Relaxed crystal structures

Li2ZrI6 (R-3), relaxed in HSE06+D3:
{"group": "R-3", "cell": {"a": 7.041, "c": 19.844}, "sites": [["Li", "6c", 0, 0, 0.3328], ["Zr", "3a", 0, 0, 0], ["I", "18f", 0.0014, 0.3281, 0.0837]]}

Li2ZrF6 (R-3), relaxed in HSE06+D3:
{"group": "R-3", "cell": {"a": 5.35, "c": 13.072}, "sites": [["Li", "6c", 0, 0, 0.3416], ["Zr", "3a", 0, 0, 0], ["F", "18f", -0.0015, 0.3277, 0.0745]]}

Cu2ZrCl6 (R-3), relaxed in HSE06+D3:
{"group": "R-3", "cell": {"a": 6.319, "c": 17.577}, "sites": [["Cu", "6c", 0, 0, 0.4104], ["Zr", "3a", 0, 0, 0], ["Cl", "18f", -0.0175, 0.3077, 0.082]]}

Cu2ZrCl6 (P-31m), relaxed in HSE06+D3:
{"group": "P-31m", "cell": {"a": 6.19, "c": 5.798}, "sites": [["Zr", "1a", 0, 0, 0], ["Cu", "2c", "1/3", "2/3", 0], ["Cl", "6k", 0.325, 0, 0.2467]]}

ZrOS (P3m1), relaxed in HSE06+D3:
{"group": "P3m1", "cell": {"a": 3.446, "c": 4.686}, "sites": [["Zr", "1a", 0, 0, 0], ["S", "1b", "1/3", "2/3", 0.3452], ["O", "1c", "2/3", "1/3", -0.1369]]}

ZrOSe (P-6m2), relaxed in HSE06+D3:
{"group": "P-6m2", "cell": {"a": 3.609, "c": 3.996}, "sites": [["Zr", "1a", 0, 0, 0], ["O", "1c", "1/3", "2/3", 0], ["Se", "1f", "2/3", "1/3", 0.5]]}

ZrOSe (P-3m1), relaxed in HSE06+D3:
{"group": "P-3m1", "cell": {"a": 3.438, "c": 10.523}, "sites": [["Zr", "2c", 0, 0, 0.198], ["O", "2d", "1/3", "2/3", 0.1227], ["Se", "2d", "2/3", "1/3", 0.3634]]}

AgZrIO6 (P312), relaxed in HSE06+D3:
{"group": "P312", "cell": {"a": 5.525, "c": 4.818}, "sites": [["Zr", "1a", 0, 0, 0], ["Ag", "1c", "1/3", "2/3", 0], ["I", "1e", "2/3", "1/3", 0], ["O", "6l", 0.3661, 0.2923, 0.2184]]}

AgZrIO6 (P312), relaxed in HSE06+D3:
{"group": "P312", "cell": {"a": 5.369, "c": 4.98}, "sites": [["Zr", "1a", 0, 0, 0], ["Ag", "1d", "1/3", "2/3", 0.5], ["I", "1e", "2/3", "1/3", 0], ["O", "6l", 0.3645, 0.3035, 0.2108]]}

Cu2ZrF6 (P-31m), relaxed in HSE06+D3:
{"group": "P-31m", "cell": {"a": 5.252, "c": 4.98}, "sites": [["Cu", "2c", "1/3", "2/3", 0], ["Zr", "1b", 0, 0, 0.5], ["F", "6k", 0.3102, 0, 0.2632]]}

Cu2ZrCl6 (P-3), relaxed in HSE06+D3:
{"group": "P-3", "cell": {"a": 6.302, "c": 5.867}, "sites": [["Zr", "1a", 0, 0, 0], ["Cu", "2d", "1/3", "2/3", 0.2344], ["Cl", "6g", -0.0202, 0.3074, 0.2455]]}

Na2ZrCl6 (R-3), relaxed in HSE06+D3:
{"group": "R-3", "cell": {"a": 6.771, "c": 16.866}, "sites": [["Na", "6c", 0, 0, 0.3221], ["Zr", "3a", 0, 0, 0], ["Cl", "18f", 0.0194, 0.3085, 0.0833]]}

Na2ZrCl6 (P-31m), relaxed in HSE06+D3:
{"group": "P-31m", "cell": {"a": 6.557, "c": 5.887}, "sites": [["Zr", "1a", 0, 0, 0], ["Na", "2d", "1/3", "2/3", 0.5], ["Cl", "6k", 0.3098, 0, 0.2359]]}

CuZrIO6 (P312), relaxed in HSE06+D3:
{"group": "P312", "cell": {"a": 5.408, "c": 4.72}, "sites": [["Zr", "1a", 0, 0, 0], ["Cu", "1c", "1/3", "2/3", 0], ["I", "1e", "2/3", "1/3", 0], ["O", "6l", 0.3661, 0.313, 0.2164]]}

Pb2ZrO6 (P-31m), relaxed in HSE06+D3:
{"group": "P-31m", "cell": {"a": 5.752, "c": 4.417}, "sites": [["Zr", "1a", 0, 0, 0], ["Pb", "2c", "1/3", "2/3", 0], ["O", "6k", 0.3271, 0, 0.2223]]}

PbO2 (P-3m1), relaxed in HSE06+D3:
{"group": "P-3m1", "cell": {"a": 3.335, "c": 4.396}, "sites": [["Pb", "1a", 0, 0, 0], ["O", "2d", "1/3", "2/3", 0.2315]]}

ZrO2 (P-3m1), relaxed in HSE06+D3:
{"group": "P-3m1", "cell": {"a": 3.241, "c": 4.472}, "sites": [["Zr", "1a", 0, 0, 0], ["O", "2d", "1/3", "2/3", 0.2118]]}
